Relaxed structures: I41/amd CaCrO4(100) on P63/mmc GaS(0001)

1 cell of CaCrO4(100) on 4 of GaS(0001), with [001] along [1-100]; the film is strained by −0.8% and −0.9% in the plane and +0.6% along its normal. The learned potential PET-MAD placed the film on the substrate, for up to three pairs of terminations. DFT then relaxed up to 6 Å on each side of the interface, with the rest of the substrate held and the rest of the film rigid, and the same atoms of each slab alone.

The interface (10 Ca, 10 Cr, 24 Ga, 40 O and 24 S atoms), relaxed in r2SCAN+rVV10:
108
Lattice="0 6.198 0 -7.1568 0 0 0 0 53.76" pbc="T T F"
S -3.578 2.069 7.198
S 0 2.069 7.198
S -5.368 5.168 7.198
S -1.789 5.168 7.198
Ga -5.368 1.036 8.279
Ga -1.789 1.036 8.279
Ga -3.579 4.135 8.279
Ga 0 4.135 8.279
Ga -5.366 1.032 10.724
Ga -1.787 1.032 10.724
Ga -7.155 4.131 10.724
Ga -3.576 4.131 10.724
S -3.578 2.066 11.801
S 0 2.066 11.801
S -5.368 5.165 11.801
S -1.789 5.165 11.801
S -5.368 1.033 14.952
S -1.789 1.033 14.952
S -3.578 4.132 14.952
S 0 4.132 14.952
Ga -3.578 2.066 16.025
Ga 0 2.066 16.025
Ga -5.368 5.165 16.025
Ga -1.789 5.165 16.025
Ga -3.578 2.066 18.462
Ga 0 2.066 18.462
Ga -5.368 5.165 18.462
Ga -1.789 5.165 18.462
S -5.368 1.033 19.536
S -1.789 1.033 19.536
S -3.578 4.132 19.536
S 0 4.132 19.536
S -3.578 2.066 22.687
S 0 2.066 22.687
S -5.368 5.165 22.687
S -1.789 5.165 22.687
Ga -3.578 4.13 23.749
Ga -5.367 1.039 23.772
Ga -1.79 1.038 23.772
Ga 0 4.13 23.752
Ga -5.366 1.038 26.224
Ga -1.788 1.038 26.225
Ga -3.577 4.148 26.17
Ga 0 4.146 26.177
S -5.362 5.154 27.244
S -1.792 5.155 27.247
S -7.155 2.092 27.292
S -3.578 2.098 27.29
O -7.15 5.664 29.576
O -3.597 6.138 29.551
O -1.305 1.516 30.74
O -4.882 4.09 30.745
O -2.288 4.085 30.708
Cr -0.01 0.495 30.813
O -5.866 1.511 30.781
Cr -3.582 5.108 30.789
Ca -3.585 1.994 30.865
Ca -0.008 3.606 30.89
O -0.035 5.728 32.145
O -3.559 6.067 32.126
O -3.576 2.569 33.136
O -0.021 3.038 33.143
Ca -3.582 0.468 34.418
O -5.867 1.022 34.401
Cr -7.151 2.033 34.44
Cr -3.602 3.574 34.435
O -4.886 4.586 34.396
Ca -0.015 5.138 34.428
O -1.307 1.057 34.472
O -2.291 4.551 34.467
O -3.666 2.598 35.745
O -7.087 3.013 35.746
O -0.087 5.699 36.711
O -3.509 6.115 36.713
Cr -7.148 0.463 38.044
O -5.832 1.466 38.047
O -1.268 1.461 38.045
Ca -3.576 2.043 38.044
Ca -0.017 3.569 38.044
O -4.919 4.147 38.043
O -2.325 4.154 38.041
Cr -3.603 5.149 38.044
O -0.088 5.697 39.376
O -3.508 6.112 39.377
O -3.665 2.6 40.343
O -7.088 3.016 40.344
O -1.306 1.065 41.625
O -2.289 4.548 41.629
Ca -3.582 0.465 41.676
O -5.866 1.026 41.684
Cr -7.149 2.038 41.651
Cr -3.603 3.575 41.651
O -4.886 4.587 41.686
Ca -0.014 5.147 41.677
O -3.586 2.57 42.946
O -0.013 3.04 42.948
O -0.022 5.736 43.974
O -3.572 6.072 43.973
Ca -3.587 1.989 45.186
Ca -0.008 3.613 45.191
Cr -0.011 0.492 45.32
Cr -3.583 5.112 45.316
O -5.868 1.51 45.366
O -1.303 1.517 45.377
O -4.881 4.093 45.355
O -2.29 4.089 45.37
O -3.59 6.142 46.548
O -0.007 5.657 46.55

The strained slab of I41/amd CaCrO4(100) alone (10 Ca, 10 Cr and 40 O atoms), relaxed in r2SCAN+rVV10:
60
Lattice="0 6.198 0 -7.1568 0 0 0 0 30.24" pbc="T T F"
O -7.152 5.671 6.615
O -3.6 6.15 6.615
Cr -0.011 0.503 7.848
O -5.87 1.525 7.824
O -1.304 1.53 7.786
O -4.883 4.1 7.825
O -2.292 4.095 7.788
Cr -3.585 5.122 7.849
Ca -3.586 1.998 7.968
Ca -0.01 3.627 7.968
O -0.034 5.742 9.191
O -3.561 6.083 9.191
O -3.577 2.578 10.218
O -0.021 3.052 10.219
Ca -3.583 0.476 11.486
O -5.867 1.033 11.474
O -1.307 1.068 11.544
Cr -7.152 2.045 11.514
Cr -3.603 3.585 11.513
O -4.888 4.597 11.473
O -2.291 4.562 11.544
Ca -0.016 5.154 11.486
O -3.667 2.608 12.821
O -7.088 3.023 12.821
O -0.088 5.709 13.787
O -3.511 6.125 13.789
Cr -7.149 0.474 15.12
O -5.833 1.476 15.122
O -1.269 1.471 15.121
Ca -3.577 2.054 15.119
Ca -0.018 3.579 15.12
O -4.92 4.157 15.119
O -2.326 4.164 15.117
Cr -3.605 5.16 15.12
O -0.089 5.707 16.452
O -3.509 6.122 16.453
O -3.666 2.61 17.418
O -7.089 3.026 17.42
O -1.308 1.075 18.7
Cr -7.15 2.048 18.727
Cr -3.605 3.585 18.727
O -2.29 4.558 18.704
Ca -3.584 0.475 18.752
O -5.867 1.037 18.76
O -4.888 4.597 18.762
Ca -0.015 5.157 18.753
O -3.587 2.58 20.022
O -0.014 3.051 20.024
O -0.024 5.747 21.05
O -3.573 6.082 21.049
Ca -3.588 1.999 22.262
Ca -0.009 3.623 22.267
Cr -0.012 0.502 22.396
O -5.869 1.52 22.442
O -4.882 4.103 22.431
O -2.291 4.099 22.446
Cr -3.584 5.122 22.392
O -1.304 1.527 22.453
O -0.008 5.667 23.626
O -3.591 6.152 23.624
